Relaxed crystal structures

Na2CdGe2S6 (Cc), relaxed in r2SCANh:
{"group": "Cc", "cell": {"a": 7.337, "b": 12.674, "c": 11.635, "beta": 98.74}, "sites": [["Na", "4a", 0, 0.0095, 0], ["Na", "4a", 0.1086, 0.2996, 0.6364], ["Cd", "4a", 0.1695, 0.2502, 0.2898], ["Ge", "4a", 0.0415, 0.6381, 0.5122], ["Ge", "4a", 0.3568, 0.0234, 0.7639], ["S", "4a", 0.0972, 0.0552, 0.2751], ["S", "4a", 0.1119, 0.4328, 0.8471], ["S", "4a", 0.303, 0.342, 0.1266], ["S", "4a", 0.3504, 0.1862, 0.816], ["S", "4a", 0.3711, 0.2799, 0.4852], ["S", "4a", 0.3905, -0.0012, 0.5754]]}

CsNaGeF6 (P63mc), relaxed in r2SCANh:
{"group": "P6_3mc", "cell": {"a": 6.251, "c": 9.35}, "sites": [["Cs", "2a", 0, 0, 0.975], ["Na", "2b", "1/3", "2/3", 0.4461], ["Ge", "2b", "1/3", "2/3", 0.1301], ["F", "6c", 0.1991, 0.8009, 0.2432], ["F", "6c", 0.4698, 0.5302, 0.0203]]}

NaLiGeF6 (P321), relaxed in r2SCANh:
{"group": "P321", "cell": {"a": 8.598, "c": 4.914}, "sites": [["Na", "3e", 0.3729, 0, 0], ["Li", "3f", 0.7061, 0, 0.5], ["Ge", "1a", 0, 0, 0], ["Ge", "2d", "1/3", "2/3", 0.5007], ["F", "6g", 0.0975, 0.9006, 0.7879], ["F", "6g", 0.406, 0.5431, 0.7071], ["F", "6g", 0.2373, 0.7703, 0.2953]]}

NaLiGeF6 (R3), relaxed in r2SCANh:
{"group": "R3", "cell": {"a": 5.013, "c": 15.247}, "sites": [["Ge", "3a", 0, 0, 0], ["Li", "3a", 0, 0, 0.3187], ["Na", "3a", 0, 0, 0.5072], ["F", "9b", 0.2756, 0.9622, 0.0652], ["F", "9b", 0.2896, 0.2952, 0.9305]]}

Na2MgGeO4 (Pc), relaxed in r2SCANh:
{"group": "Pn", "cell": {"a": 7.101, "b": 5.612, "c": 5.316, "beta": 90.06}, "sites": [["Na", "2a", 0.145, 0.1733, 0.489], ["Na", "2a", 0.9004, 0.3206, 0.991], ["Mg", "2a", 0.8949, 0.6834, 0.5022], ["Ge", "2a", 0.1477, 0.8168, 0.0065], ["O", "2a", 0.1199, 0.7929, 0.3331], ["O", "2a", 0.9435, 0.7064, 0.863], ["O", "2a", 0.1761, 0.1184, 0.926], ["O", "2a", 0.3487, 0.6525, 0.9217]]}

NaLiGeF6 (R3), relaxed in r2SCANh:
{"group": "R3", "cell": {"a": 5.283, "c": 12.966}, "sites": [["Ge", "3a", 0, 0, 0], ["Na", "3a", 0, 0, 0.2444], ["Li", "3a", 0, 0, 0.4988], ["F", "9b", 0.219, 0.9076, 0.0797], ["F", "9b", 0.3106, 0.2255, 0.9204]]}

NaAsF6 (R-3), relaxed in r2SCANh:
{"group": "R-3", "cell": {"a": 5.15, "c": 14.131}, "sites": [["Na", "3a", 0, 0, 0], ["As", "3b", 0, 0, 0.5], ["F", "18f", -0.0129, 0.2673, 0.4292]]}

NaLiGeF6 (P312), relaxed in r2SCANh:
{"group": "P312", "cell": {"a": 5.02, "c": 4.842}, "sites": [["Ge", "1a", 0, 0, 0], ["Li", "1c", "1/3", "2/3", 0], ["Na", "1f", "2/3", "1/3", 0.5], ["F", "6l", 0.2873, 0.985, 0.2098]]}

NaLiGeF6 (P-31c), relaxed in r2SCANh:
{"group": "P-31c", "cell": {"a": 5.027, "c": 9.644}, "sites": [["Na", "2b", 0, 0, 0], ["Li", "2c", "1/3", "2/3", 0.25], ["Ge", "2d", "2/3", "1/3", 0.25], ["F", "12i", 0.3797, 0.0315, 0.1447]]}
